Relaxed point defects in Mg2Si2AsP3 (C2)

Each is one defect in a periodic cell, named by the atoms that it adds and removes. Nearby atoms may have rearranged, and its site needn't be the most stable one. Unless it was free, the lattice is the bulk crystal's, which may come from another functional.

One interstitial P atom (As6Mg12P19Si12, charge +3), loosely relaxed in r2SCAN:
49
Lattice="3.0899 -8.6287 5.0682 3.0899 8.6287 5.0682 -5.5876 0 10.1416" pbc="T T T"
P 0.963 1.411 3.498
Mg -0.992 -0.04 4.3
As 3.013 -6.915 5.038
As 3.02 -1.237 4.998
As 2.936 4.488 4.995
Mg 1.075 -2.869 5.588
Mg 1.08 2.678 5.705
P -0.807 -1.407 6.478
P -0.742 4.206 6.729
Si 3.453 0.154 6.82
Si 3.51 5.753 6.933
Si 3.552 -5.703 6.983
P 1.601 6.893 7.477
P 1.708 -4.431 7.58
P 1.66 1.197 7.618
Si -0.176 0.005 8.114
Si -0.197 -5.59 8.306
P 1.921 -2.25 8.254
Si -0.181 5.707 8.305
P 4.028 -1.372 8.472
P 3.98 4.318 8.579
P -1.856 1.371 8.679
Mg -3.793 -0.027 9.512
Mg 2.102 2.858 9.469
As 0.464 -1.327 10.032
As 0.309 -6.955 10.125
As 0.275 4.52 10.224
Mg 3.627 -2.916 10.441
Mg -1.577 2.798 10.74
Mg -1.492 -2.966 10.826
Mg 4.254 0.119 10.806
P -3.462 -1.483 11.552
P 2.43 1.588 11.666
Si 0.646 -5.816 12.13
Si 0.857 0.033 12.098
Si 0.632 5.832 12.106
P -1.081 1.091 12.536
P -1.121 -4.58 12.696
P -1.197 7.028 12.657
Si -2.986 -5.683 13.219
Si -2.932 -0.024 13.177
Si -2.925 5.732 13.156
P 1.276 -1.431 13.723
P 1.164 4.401 13.765
Mg -0.706 2.787 14.424
Mg -0.659 -2.891 14.511
Mg 1.488 0.003 15.811
P -0.38 -4.315 16.607
P -0.411 1.509 16.615

One interstitial P atom (As6Mg12P19Si12, charge -1), loosely relaxed in r2SCAN:
49
Lattice="3.0899 -8.6287 5.0682 3.0899 8.6287 5.0682 -5.5876 0 10.1416" pbc="T T T"
P 1.003 -4.205 3.492
P 0.975 1.549 3.564
Mg -0.948 0.057 4.411
As 3.052 -1.197 5.127
As 2.976 4.65 5.067
Mg 1.174 -2.925 5.678
Mg 1.209 2.863 5.759
P -0.625 -1.356 6.57
P 0.885 -5.497 6.815
Si 3.93 -5.558 6.922
Si 3.54 0.105 7.041
Si 3.466 5.885 6.974
P 2.377 -4.133 7.502
P 1.645 7.098 7.557
P 1.763 1.303 7.712
Si -0.074 0.098 8.212
Si -0.125 5.857 8.204
P -1.715 1.561 8.681
P 4.197 -1.203 8.75
Mg -3.573 0.068 9.517
Mg 2.346 -2.744 9.591
Mg 2.384 2.945 9.691
As 0.189 -1.349 10.063
As 0.493 4.672 10.108
As 0.227 -6.95 10.188
Mg -1.727 -2.934 10.763
Mg -1.107 2.804 10.838
Mg 4.306 0.431 10.994
P 2.436 -4.244 11.639
P -3.522 -1.351 11.632
P 1.912 1.312 11.642
P -2.99 4.383 11.637
Si 0.732 -5.646 12.093
Si 0.477 -0.231 12.107
Si 0.744 5.882 12.086
P -1.076 -4.449 12.66
P -1.209 1.085 12.686
P -1.024 7.1 12.713
Si -2.884 -5.633 13.209
Si -3.024 0.029 13.337
Si 2.448 2.736 13.323
Si -2.855 5.94 13.279
P 0.98 4.355 13.741
P 1.198 -1.496 13.806
Mg -0.89 2.845 14.505
Mg -0.673 -2.954 14.671
As -2.309 -6.849 15.151
Mg 1.454 0.002 15.869
P -0.404 1.544 16.64

One interstitial P atom (As6Mg12P19Si12, charge -3), loosely relaxed in r2SCAN:
49
Lattice="3.0899 -8.6287 5.0682 3.0899 8.6287 5.0682 -5.5876 0 10.1416" pbc="T T T"
P 1.103 -4.166 3.386
P 0.824 1.368 3.647
Mg -1.054 -0.076 4.452
As 2.437 -6.992 4.937
As 3.065 -1.359 5.079
Mg 0.916 -2.953 5.635
Mg 1.251 2.888 5.667
P -0.775 -1.341 6.625
Si 3.206 -5.953 6.942
Si 3.541 0.009 6.921
Si 3.54 5.933 6.89
P 1.68 7.085 7.469
P 1.55 -4.549 7.563
P 1.784 1.233 7.565
Si -0.091 0.125 8.187
Si 0.047 5.739 8.215
Si -0.271 -5.637 8.257
P 4.072 -1.536 8.461
P -1.91 -4.162 8.676
P -1.59 1.696 8.712
Mg 2.19 -2.957 9.387
Mg 2.633 2.713 9.437
Mg -3.658 0.912 10.023
As 1.012 4.632 10.027
As 0.417 -1.184 10.136
As 0.229 -6.935 10.173
Mg 3.844 -0.209 10.615
Mg -1.596 -2.79 10.775
Mg -0.912 2.919 10.842
P -3.646 3.478 11.233
P 2.472 -4.232 11.562
P -3.473 -1.217 11.569
P -1.659 5.195 11.591
P 2.24 1.501 11.715
Si 0.802 -5.642 12.068
Si 0.716 -0.043 12.212
Si 0.416 6.038 12.184
P -1.049 -4.49 12.636
P -1.125 1.145 12.713
Si -2.902 -5.673 13.12
P -0.839 7.682 13.31
Si -2.983 0.007 13.354
Si -2.524 6.228 13.368
P 1.35 -1.509 13.819
Mg -0.665 2.92 14.483
Mg -0.489 -3.121 14.774
As -2.502 4.665 15.134
Mg 1.587 -0.166 16.046
P -0.376 1.45 16.567

One interstitial P atom (As6Mg12P19Si12, charge +2, atomic moments summing to 0.5 μB), loosely relaxed in r2SCAN:
49
Lattice="3.0899 -8.6287 5.0682 3.0899 8.6287 5.0682 -5.5876 0 10.1416" pbc="T T T"
P 1.002 1.518 3.626
P 0.97 -4.372 3.681
Mg -0.896 0.042 4.474
As 3.096 -1.182 5.131
Mg 1.19 -2.846 5.728
Mg 1.243 2.929 5.739
P -0.709 -1.348 6.591
Si 3.541 -5.635 7.114
Si 3.535 0.102 7.051
Si 3.507 5.739 7.159
P 1.711 -4.461 7.61
P 1.682 1.27 7.606
P 1.732 6.992 7.693
Si -0.109 -5.631 8.214
Si -0.12 0.073 8.216
Si -0.128 5.853 8.221
P -1.713 1.753 8.538
P -1.812 -4.237 8.645
P 4.189 -1.316 8.722
Mg 2.199 -2.784 9.475
Mg 2.127 2.829 9.515
P -3.122 1.081 10.013
As 0.302 -6.894 10.133
As 0.329 4.573 10.131
As 0.282 -1.137 10.168
Mg -1.634 -2.789 10.725
Mg 4.262 0.005 10.933
Mg -1.491 2.961 10.996
P 2.454 -4.163 11.594
P 2.428 1.532 11.656
P -3.518 -1.465 11.803
Si 0.692 -5.489 11.947
Si 0.75 0.093 12.118
Si 0.733 5.817 12.075
P -1.115 -4.383 12.632
P -1.124 6.964 12.576
P -1.041 1.252 12.781
Si -2.877 -5.63 13.199
Si -2.919 5.779 13.224
Si -2.895 0.096 13.341
P 1.297 -1.359 13.736
Mg -0.607 -2.817 14.564
Mg -0.568 2.907 14.618
Mg -1.72 7.747 14.826
As -2.319 -6.838 15.189
As -2.44 4.598 15.243
Mg 1.525 0.043 15.843
P -0.4 -4.25 16.687
P -0.357 1.503 16.714

One interstitial As atom (As7Mg12P18Si12, charge +1), relaxed in r2SCAN:
49
Lattice="3.0899 -8.6287 5.0682 3.0899 8.6287 5.0682 -5.5876 0 10.1416" pbc="T T T"
P 0.984 1.514 3.618
Mg -0.904 0.029 4.459
As 3.107 -1.192 5.113
Mg 1.198 -2.856 5.735
Mg 1.223 2.92 5.736
P -0.699 -1.358 6.575
Si 3.57 0.096 7.025
Si 3.501 -5.637 7.099
Si 3.484 5.74 7.157
P 1.727 1.252 7.585
P 1.699 -4.437 7.652
P 1.709 7 7.67
Si -0.118 -5.621 8.233
Si -0.11 0.096 8.175
Si -0.124 5.845 8.233
P -1.518 1.85 8.562
P -1.818 -4.223 8.664
P 4.21 -1.308 8.708
P 4.036 4.262 8.749
Mg 2.205 -2.742 9.478
Mg 2.102 2.817 9.504
Mg -4.763 -0.837 9.688
As -3.141 1.054 10.049
As 0.32 -6.891 10.146
As 0.275 -1.117 10.152
As 0.324 4.565 10.151
Mg -1.62 -2.791 10.761
Mg 4.246 0.021 10.909
Mg -1.52 2.949 10.978
P 2.456 -4.132 11.574
P 2.414 1.543 11.668
P -3.544 -1.478 11.793
Si 0.74 -5.511 11.977
Si 0.743 0.096 12.121
Si 0.749 5.819 12.071
P -1.142 6.915 12.543
P -1.098 -4.413 12.657
P -1.045 1.243 12.786
Si -2.892 -5.63 13.227
Si -2.929 5.754 13.228
Si -2.913 0.091 13.322
P 1.298 -1.361 13.739
Mg -0.587 -2.84 14.586
Mg -0.576 2.906 14.614
As -2.47 -6.835 15.228
As -2.455 4.584 15.249
Mg 1.55 0.039 15.851
P -0.413 -4.27 16.707
P -0.325 1.508 16.711

One interstitial As atom (As7Mg12P18Si12, charge +3), relaxed in r2SCAN:
49
Lattice="3.0899 -8.6287 5.0682 3.0899 8.6287 5.0682 -5.5876 0 10.1416" pbc="T T T"
P 1.013 -4.158 3.62
P 1.063 1.46 3.591
Mg -0.695 -0.132 4.467
As 3.04 -6.935 5.08
Mg 1.3 2.872 5.694
Mg 1.332 -2.938 5.837
P -0.684 4.246 6.55
P -0.535 -1.43 6.654
Si 3.53 -5.748 7.031
Si 3.549 5.873 7.008
Si 3.426 0.158 7.078
P 1.621 1.291 7.642
P 1.697 6.978 7.622
P 1.737 -4.583 7.724
Si -0.142 -5.707 8.19
Si 0.005 5.618 8.185
Si -0.117 0.061 8.288
P 4.044 -1.351 8.611
P -1.81 -4.293 8.689
P -1.829 1.435 8.771
Mg -3.805 0.036 9.441
Mg 2.244 -2.904 9.538
Mg 2.296 2.866 9.5
As 0.466 -6.972 10.135
As 0.359 -1.238 10.176
As 0.365 4.477 10.185
Mg -1.552 -2.88 10.79
Mg 4.333 -0.054 10.789
Mg -1.509 2.831 10.886
P -3.445 -1.367 11.564
P 2.48 1.461 11.644
P -3.452 4.298 11.646
Si 0.804 0.071 12.026
Si 0.847 5.765 12.083
Si 0.717 -5.761 12.213
P -1.048 7.019 12.545
P -1.106 -4.546 12.63
P -0.982 1.182 12.814
Si -2.891 0.027 13.234
Si -2.98 5.881 13.164
Si -2.938 -5.618 13.339
P 1.324 -1.574 13.63
Mg -0.685 -3.058 14.585
Mg -0.717 3.044 14.588
Mg -0.043 0.056 15.067
As -2.428 -1.166 15.242
As -2.528 4.718 15.152
As 2.682 -0.708 15.43
P -0.576 1.677 16.77

One interstitial As atom (As7Mg12P18Si12, charge -1), loosely relaxed in r2SCAN:
49
Lattice="3.0899 -8.6287 5.0682 3.0899 8.6287 5.0682 -5.5876 0 10.1416" pbc="T T T"
P 1.069 -4.195 3.603
P 0.874 1.344 3.633
Mg -1.015 -0.104 4.521
As 2.974 -7.136 4.962
As 2.979 4.527 5.121
Mg 1.109 2.856 5.691
Mg 1.739 -2.965 5.754
P -0.163 -1.39 6.538
Si -1.949 -2.678 6.881
Si 3.245 -6.011 7.009
Si 3.505 0.131 6.99
Si 3.492 5.843 7.014
P 1.557 -4.693 7.578
P 1.748 1.357 7.616
P 1.686 7.048 7.561
Si -0.122 5.857 8.094
Si -0.263 -5.74 8.222
Si -0.06 0.172 8.183
P -1.843 -4.208 8.593
P 3.698 -1.403 8.644
P -1.687 1.674 8.695
Mg 1.826 -2.921 9.383
Mg 2.301 2.941 9.494
Mg -3.513 0.129 9.597
As 0.46 4.644 10.036
As 0.118 -1.123 10.111
As 0.204 -6.967 10.16
Mg 4.124 -0.069 10.733
Mg -1.633 -2.916 10.797
Mg -1.597 3.252 10.928
P 2.349 -4.213 11.517
P -3.479 -1.393 11.626
P 2.318 1.503 11.594
As -1.88 5.965 11.865
Si 0.624 0.116 12.008
Si 0.711 -5.653 12.065
P -0.328 7.466 12.529
P -1.187 1.343 12.602
P -1.065 -4.462 12.749
Si -2.892 -5.67 13.268
Si -2.937 0.076 13.256
Si -3.509 5.601 13.353
P 1.268 -1.342 13.59
Mg -0.685 2.935 14.518
Mg -0.446 -2.838 14.692
As -2.28 -1.084 15.157
Mg 1.407 -0.068 15.786
P -0.921 -4.436 16.695
P -0.364 1.52 16.69

One interstitial As atom (As7Mg12P18Si12, charge -3), loosely relaxed in r2SCAN:
49
Lattice="3.0899 -8.6287 5.0682 3.0899 8.6287 5.0682 -5.5876 0 10.1416" pbc="T T T"
P 1.077 -4.151 3.51
P 1.305 1.53 3.651
Mg -0.818 0.262 4.245
As 2.922 4.77 5.088
Mg 1.389 -2.807 5.696
Mg 1.256 2.866 5.759
P -0.587 -1.231 6.469
Si 3.593 0.183 7.011
Si 3.517 5.911 6.99
Si 2.526 -6.279 7.107
As 3.52 -4.212 7.132
P 0.848 -4.577 7.322
P 1.714 7.086 7.609
P 1.809 1.369 7.736
Si -0.059 5.823 8.141
Si -0.041 0.134 8.183
Si -0.642 -5.758 8.301
P 4.134 -1.265 8.621
P -1.701 1.609 8.667
Mg 2.266 -3.074 9.132
Mg -3.633 0.226 9.63
Mg 2.503 2.991 9.753
As 0.347 -1.359 9.982
As 0.489 4.654 10.107
As 0.247 -6.922 10.166
Mg -1.652 -2.903 10.697
Mg 4.268 0.073 10.809
Mg -1.216 2.864 10.809
P 2.434 -4.227 11.515
P -3.451 -1.352 11.633
P 2.223 1.379 11.683
P -2.901 4.489 11.752
Si 0.682 -0.164 11.995
Si 0.749 -5.621 12.061
Si 0.787 5.972 12.051
P -1.092 1.041 12.531
P -1.048 -4.422 12.657
P -0.923 7.29 12.727
Si -2.903 -5.615 13.094
Si -2.721 6.086 13.28
Si -2.855 -0.021 13.361
P 1.286 -1.49 13.709
P 0.807 4.364 13.698
Mg -1.228 2.866 14.281
Mg -0.508 -3.012 14.703
As -2.646 -6.949 14.958
As -2.277 -1.199 15.268
Mg 1.436 0.03 15.791
P -0.428 1.645 16.462

One interstitial As atom (As7Mg12P18Si12, charge +2, atomic moments summing to 0.5 μB), relaxed in r2SCAN:
49
Lattice="3.0899 -8.6287 5.0682 3.0899 8.6287 5.0682 -5.5876 0 10.1416" pbc="T T T"
P 0.991 1.516 3.629
P 0.984 -4.351 3.662
Mg -0.904 0.037 4.459
As 3.102 -1.19 5.122
Mg 1.186 -2.844 5.728
Mg 1.238 2.921 5.745
P -0.69 -1.327 6.593
Si 3.558 0.103 7.029
Si 3.517 -5.656 7.098
Si 3.501 5.745 7.132
P 1.705 -4.456 7.612
P 1.725 1.274 7.613
P 1.73 7.018 7.646
Si -0.112 -5.622 8.229
Si -0.09 0.098 8.212
Si -0.119 5.874 8.208
P -1.616 1.789 8.566
P -1.811 -4.224 8.659
P 4.188 -1.345 8.684
Mg 2.194 -2.792 9.474
Mg 2.141 2.856 9.51
As 0.317 -6.889 10.141
As -3.129 0.99 10.109
As 0.379 4.636 10.135
As 0.297 -1.123 10.169
Mg -1.609 -2.796 10.746
Mg 4.151 0.007 10.891
Mg -1.413 3.004 10.975
P 2.463 -4.157 11.594
P 2.385 1.562 11.665
P -3.514 -1.452 11.78
Si 0.721 -5.507 11.97
Si 0.74 0.097 12.131
Si 0.754 5.851 12.099
P -1.099 -4.407 12.65
P -1.124 6.962 12.605
P -1.059 1.252 12.765
Si -2.874 -5.641 13.206
Si -2.918 5.741 13.189
Si -2.908 0.097 13.347
P 1.3 -1.351 13.748
Mg -0.598 -2.826 14.564
Mg -0.565 2.904 14.612
Mg -1.89 7.695 14.845
As -2.458 -6.871 15.214
As -2.45 4.584 15.227
Mg 1.556 0.038 15.863
P -0.396 -4.296 16.66
P -0.333 1.498 16.703

One interstitial Mg atom (As6Mg13P18Si12, charge +2), relaxed in r2SCAN:
49
Lattice="3.0899 -8.6287 5.0682 3.0899 8.6287 5.0682 -5.5876 0 10.1416" pbc="T T T"
P 0.982 -4.269 3.6
P 0.957 1.531 3.646
Mg -0.979 0.034 4.359
Mg 1.296 -2.854 5.677
Mg 1.263 2.92 5.741
P -0.61 -1.357 6.463
Si 3.579 5.831 7.04
Si 3.508 -5.661 7.087
Si 3.503 0.073 7.074
P 1.697 -4.451 7.602
P 1.697 1.274 7.6
P 1.699 6.941 7.601
Si -0.113 -5.659 8.121
Si -0.108 0.074 8.134
Si -0.182 5.834 8.168
P -1.914 1.364 8.43
P -1.78 -4.198 8.605
P 4.004 -1.355 8.746
Mg 2.1 -2.858 9.53
Mg -3.74 -0.063 9.5
Mg 2.128 2.917 9.464
As 0.205 -6.903 10.062
As 0.238 -1.126 10.116
As 0.181 4.539 10.146
Mg -1.908 2.69 10.462
Mg -1.592 -2.824 10.818
Mg 4.374 0.038 10.85
P 2.409 -4.269 11.611
P 2.437 1.533 11.562
P -3.447 -1.325 11.687
Si 0.693 -5.669 11.99
Si 0.721 0.161 12.025
Si 0.808 5.903 12.005
P -1.097 -4.491 12.673
P -1.097 1.405 12.672
Mg -1.099 4.082 12.675
P -1.098 6.97 12.671
Si -2.914 0.162 13.323
Si -3.002 5.906 13.342
Si -2.887 -5.666 13.359
P 1.254 -1.323 13.661
Mg -0.6 -2.824 14.529
Mg -0.289 2.691 14.885
As -2.428 -1.124 15.23
As -2.375 4.542 15.199
As -2.394 -6.901 15.285
Mg 1.544 -0.059 15.848
P -0.416 -4.197 16.743
P -0.282 1.367 16.919

One interstitial Mg atom (As6Mg13P18Si12, charge +1, atomic moments summing to 0.2 μB), relaxed in r2SCAN:
49
Lattice="3.0899 -8.6287 5.0682 3.0899 8.6287 5.0682 -5.5876 0 10.1416" pbc="T T T"
P 0.976 -4.268 3.6
P 0.961 1.539 3.632
Mg -0.967 0.049 4.366
Mg 1.314 -2.851 5.677
Mg 1.274 2.927 5.73
P -0.596 -1.349 6.448
Si 3.565 5.842 7.041
Si 3.514 -5.646 7.066
Si 3.498 0.081 7.09
P 1.696 -4.455 7.601
P 1.697 1.292 7.601
P 1.697 6.967 7.601
Si -0.119 -5.646 8.142
Si -0.103 0.083 8.117
Si -0.169 5.844 8.168
P -1.909 1.361 8.427
P -1.789 -4.209 8.61
P 3.99 -1.351 8.759
Mg 2.082 -2.855 9.53
Mg -3.739 -0.071 9.484
Mg 2.117 2.924 9.478
As 0.2 -6.908 10.07
As 0.22 -1.123 10.107
As 0.147 4.528 10.14
Mg -1.928 2.681 10.47
Mg -1.603 -2.83 10.807
Mg 4.363 0.05 10.84
P 2.414 -4.268 11.61
P 2.434 1.538 11.575
P -3.454 -1.324 11.688
Si 0.698 -5.672 11.992
Si 0.717 0.154 12.026
Si 0.806 5.89 12.003
P -1.097 -4.487 12.672
P -1.097 1.395 12.672
Mg -1.098 4.068 12.675
P -1.095 6.951 12.67
Si -2.908 0.156 13.322
Si -2.995 5.896 13.342
Si -2.892 -5.668 13.359
P 1.26 -1.323 13.661
Mg -0.589 -2.831 14.539
Mg -0.27 2.678 14.878
As -2.409 -1.122 15.239
As -2.343 4.532 15.206
As -2.39 -6.906 15.278
Mg 1.543 -0.066 15.864
P -0.409 -4.205 16.739
P -0.288 1.364 16.925

One interstitial Si atom (As6Mg12P18Si13, charge +4), loosely relaxed in r2SCAN:
49
Lattice="3.0899 -8.6287 5.0682 3.0899 8.6287 5.0682 -5.5876 0 10.1416" pbc="T T T"
P 0.95 1.332 3.618
Mg -1.053 -0.054 4.341
As 3.002 -7.041 5.012
As 3.064 4.492 5.057
Mg 0.825 -2.994 5.595
Mg 1.169 2.824 5.667
P -0.733 -1.342 6.525
P -0.634 4.304 6.655
Si 3.283 -2.857 6.814
Si 3.524 5.807 6.94
Si 3.489 -5.947 7.013
Si 3.582 0.246 6.97
P 1.695 6.984 7.487
P 1.699 1.248 7.556
P 1.829 -4.521 7.676
Si -0.259 -5.579 8.197
Si -0.101 0.056 8.173
Si -0.098 5.857 8.178
P 4.04 -1.473 8.458
P -1.835 1.417 8.605
P 4.039 4.359 8.581
P -1.856 -4.143 8.687
Mg 2.063 2.941 9.374
Mg -3.723 -0.029 9.476
Mg 2.184 -2.915 9.727
As 0.362 -6.82 10.069
As 0.378 -1.147 10.125
As 0.221 4.628 10.146
Mg -1.485 2.756 10.693
Mg 4.094 0.043 10.818
Mg -1.447 -2.867 10.85
P -3.437 -1.468 11.55
P 2.325 1.665 11.571
Si 0.726 0.148 12.04
Si 0.732 -5.689 12.099
Si 0.689 5.866 12.08
P -1.141 7.034 12.61
P -1.052 -4.505 12.735
P -1.153 1.215 12.711
Si -2.968 -0.024 13.148
Si -2.897 -5.641 13.297
Si -2.789 5.784 13.33
P 1.401 -1.251 13.66
Mg -0.247 -2.916 14.48
Mg -0.592 2.89 14.538
As -2.204 -1.17 15.21
Mg 1.569 0.087 15.808
P -0.542 -4.265 16.741
P -0.296 1.575 16.694

One interstitial Si atom (As6Mg12P18Si13, charge +3, atomic moments summing to 0.5 μB), relaxed in r2SCAN:
49
Lattice="3.0899 -8.6287 5.0682 3.0899 8.6287 5.0682 -5.5876 0 10.1416" pbc="T T T"
P 0.95 1.396 3.592
Mg -1.01 -0.033 4.37
As 3.031 -7.031 5.005
As 3.097 4.503 5.077
Mg 0.973 -2.882 5.561
Mg 1.188 2.84 5.685
P -0.71 -1.353 6.534
P -0.653 4.32 6.615
Si 3.36 -2.869 6.882
Si 3.468 -5.884 6.991
Si 3.538 0.204 6.952
Si 3.527 5.82 6.965
P 1.695 6.99 7.528
P 1.742 -4.515 7.567
P 1.696 1.26 7.587
Si -0.214 -5.657 8.224
Si -0.111 0.064 8.176
Si -0.118 5.85 8.177
P 4.089 -1.443 8.521
P -1.824 1.446 8.617
P 4.047 4.353 8.588
P -1.817 -4.192 8.67
Mg 2.109 2.928 9.43
Mg -3.695 -0.019 9.485
Mg 2.123 -2.938 9.643
As 0.316 -6.899 10.12
As 0.338 -1.16 10.12
As 0.26 4.619 10.132
Mg -1.492 2.818 10.689
Mg -1.497 -2.875 10.823
Mg 4.164 0.029 10.826
P -3.441 -1.431 11.579
P 2.352 1.6 11.591
Si 0.719 0.124 12.038
Si 0.726 -5.697 12.087
Si 0.729 5.84 12.075
P -1.085 7.02 12.64
P -1.076 -4.519 12.702
P -1.12 1.266 12.663
Si -2.936 0.061 13.141
Si -2.914 -5.668 13.268
Si -2.76 5.79 13.34
P 1.333 -1.301 13.671
Mg -0.451 -2.856 14.461
Mg -0.573 2.881 14.535
As -2.444 -1.178 15.202
Mg 1.542 0.029 15.826
P -0.452 -4.274 16.742
P -0.327 1.529 16.675

P in place of one Mg atom (As6Mg11P19Si12, charge +3), relaxed in r2SCAN:
48
Lattice="3.0899 -8.6287 5.0682 3.0899 8.6287 5.0682 -5.5876 0 10.1416" pbc="T T T"
P 1.032 -4.26 3.611
P 0.821 1.347 3.72
P -0.943 0.001 4.409
As 3.045 4.664 5.164
Mg 1.319 -2.893 5.704
Mg 1.24 2.915 5.784
P -0.635 -1.271 6.367
Si 3.414 -5.729 7.011
Si 3.57 0.08 7.007
Si 3.595 5.874 7.106
P 1.656 -4.521 7.62
P 1.764 1.278 7.589
P 1.71 7.162 7.737
Si -0.158 -5.708 8.096
Si -0.072 0.162 8.146
Si -0.195 5.895 8.243
P -1.771 -4.191 8.594
P -1.781 1.502 8.625
P 4.066 -1.367 8.662
Mg 2.145 -2.839 9.462
Mg -3.671 -0.007 9.483
Mg 2.18 2.916 9.461
As 0.347 -7.048 10.089
As 0.24 -1.177 10.063
As 0.253 4.561 10.09
Mg -1.58 -2.865 10.775
Mg 4.262 0.066 10.751
Mg -1.61 2.852 10.793
P 2.472 -4.178 11.596
P -3.446 -1.36 11.649
P 2.324 1.485 11.571
P -3.506 4.263 11.763
Si 0.618 0.087 12.038
Si 0.675 5.835 11.978
Si 0.848 -5.655 12.097
P -1.05 -4.567 12.575
P -1.186 1.286 12.712
P -1.105 6.997 12.674
Si -2.879 -5.698 13.265
Si -2.917 -0.018 13.347
Si -2.94 5.836 13.311
P 1.173 -1.377 13.675
Mg -0.59 -3.014 14.576
Mg -0.648 2.968 14.57
As -2.473 -6.974 15.203
As -2.394 -1.241 15.257
Mg 1.419 -0.081 15.841
P -0.353 1.523 16.679

P in place of one Mg atom (As6Mg11P19Si12, charge +1), loosely relaxed in r2SCAN:
48
Lattice="3.0899 -8.6287 5.0682 3.0899 8.6287 5.0682 -5.5876 0 10.1416" pbc="T T T"
P 0.878 1.565 3.455
P 1.002 -4.282 3.563
P -0.69 0.029 4.502
As 3.023 -1.19 5.038
As 3.013 4.637 5.146
Mg 1.12 -2.852 5.69
Mg 1.183 2.864 5.68
P -0.84 -1.429 6.538
P -0.595 4.446 6.601
Si 3.505 -5.573 6.901
Si 3.507 0.051 6.986
Si 3.542 5.886 7.087
P 1.664 1.222 7.541
P 1.675 -4.457 7.572
P 1.739 7.196 7.807
Si -0.07 -5.744 8.127
Si -0.148 0.036 8.16
Si -0.131 5.912 8.32
P -1.784 1.49 8.649
P -1.792 -4.395 8.723
P 4.033 -1.356 8.678
Mg 2.147 2.866 9.414
Mg 2.144 -2.864 9.5
Mg -3.692 0.009 9.491
As 0.496 -7.088 10.063
As 0.248 -1.196 10.125
As 0.296 4.542 10.17
Mg -1.593 -2.893 10.77
Mg 4.343 0.057 10.804
Mg -1.63 2.904 10.777
P -3.461 -1.368 11.637
P 2.386 1.481 11.56
Si 0.86 -5.685 12.088
Si 0.675 0.098 12.059
Si 0.687 5.704 12.175
P -1.042 -4.572 12.58
P -1.154 1.298 12.671
P -1.09 6.942 12.743
Si -2.894 -5.709 13.21
Si -2.967 0.109 13.259
Si -2.963 5.86 13.304
P 1.223 -1.337 13.726
Mg -0.672 -2.867 14.484
Mg -0.695 2.881 14.605
As -2.474 -6.91 15.169
Mg 1.595 -0.077 15.904
P -0.386 -4.166 16.677
P -0.351 1.441 16.666

P in place of one Mg atom (As6Mg11P19Si12, charge +2, atomic moments summing to 0.5 μB), relaxed in r2SCAN:
48
Lattice="3.0899 -8.6287 5.0682 3.0899 8.6287 5.0682 -5.5876 0 10.1416" pbc="T T T"
P 1.01 -4.27 3.584
P 0.873 1.482 3.576
P -0.819 0.029 4.438
As 3.03 4.657 5.151
Mg 1.226 -2.885 5.696
Mg 1.216 2.898 5.74
P -0.72 -1.391 6.505
Si 3.467 -5.651 6.951
Si 3.534 0.065 6.991
Si 3.565 5.886 7.094
P 1.671 -4.495 7.596
P 1.709 1.245 7.565
P 1.718 7.189 7.76
Si -0.113 -5.727 8.113
Si -0.107 0.091 8.168
Si -0.164 5.911 8.286
P -1.782 1.493 8.636
P -1.787 -4.306 8.668
P 4.045 -1.365 8.661
Mg 2.16 2.888 9.438
Mg 2.145 -2.856 9.481
Mg -3.686 0.006 9.488
As 0.419 -7.075 10.07
As 0.246 -1.193 10.106
As 0.285 4.563 10.135
Mg -1.588 -2.885 10.777
Mg 4.293 0.061 10.763
Mg -1.608 2.884 10.778
P 2.484 -4.176 11.638
P -3.453 -1.361 11.64
P 2.352 1.482 11.569
Si 0.856 -5.673 12.09
Si 0.645 0.092 12.053
Si 0.685 5.769 12.093
P -1.047 -4.577 12.579
P -1.169 1.296 12.688
P -1.097 6.971 12.712
Si -2.893 -5.702 13.231
Si -2.94 0.049 13.298
Si -2.953 5.848 13.301
P 1.193 -1.355 13.707
Mg -0.641 -2.939 14.525
Mg -0.675 2.924 14.59
As -2.481 -6.937 15.181
As -2.491 -1.212 15.212
Mg 1.506 -0.076 15.877
P -0.394 -4.264 16.741
P -0.356 1.48 16.668

As in place of one Mg atom (As7Mg11P18Si12, charge +3), relaxed in r2SCAN:
48
Lattice="3.0899 -8.6287 5.0682 3.0899 8.6287 5.0682 -5.5876 0 10.1416" pbc="T T T"
P 1.021 -4.261 3.605
P 0.911 1.426 3.682
As -0.956 0.015 4.422
As 3.054 4.654 5.141
Mg 1.324 -2.906 5.706
Mg 1.251 2.924 5.796
P -0.625 -1.34 6.464
Si 3.438 -5.715 6.997
Si 3.554 0.08 7.004
Si 3.599 5.858 7.083
P 1.67 -4.524 7.624
P 1.745 1.269 7.593
P 1.703 7.098 7.653
Si -0.16 -5.687 8.101
Si -0.081 0.15 8.178
Si -0.187 5.874 8.232
P -1.779 -4.193 8.604
P 4.055 -1.375 8.646
P -1.796 1.495 8.63
Mg 2.148 -2.847 9.469
Mg -3.685 -0.007 9.483
Mg 2.182 2.902 9.469
As 0.26 -6.983 10.118
As 0.253 -1.182 10.087
As 0.27 4.561 10.095
Mg 4.262 0.06 10.728
Mg -1.582 -2.861 10.782
Mg -1.596 2.857 10.785
P 2.459 -4.196 11.602
P -3.451 -1.353 11.647
P 2.346 1.484 11.587
P -3.492 4.281 11.734
Si 0.645 0.083 12.048
Si 0.668 5.828 11.998
Si 0.826 -5.654 12.108
P -1.068 -4.562 12.588
P -1.152 1.289 12.7
P -1.11 7 12.673
Si -2.893 -5.699 13.266
Si -2.892 0.003 13.326
Si -2.942 5.839 13.298
P 1.193 -1.383 13.682
Mg -0.601 -2.989 14.566
Mg -0.641 2.957 14.569
As -2.478 -6.968 15.201
As -2.414 -1.225 15.243
Mg 1.397 -0.083 15.846
P -0.371 1.522 16.679
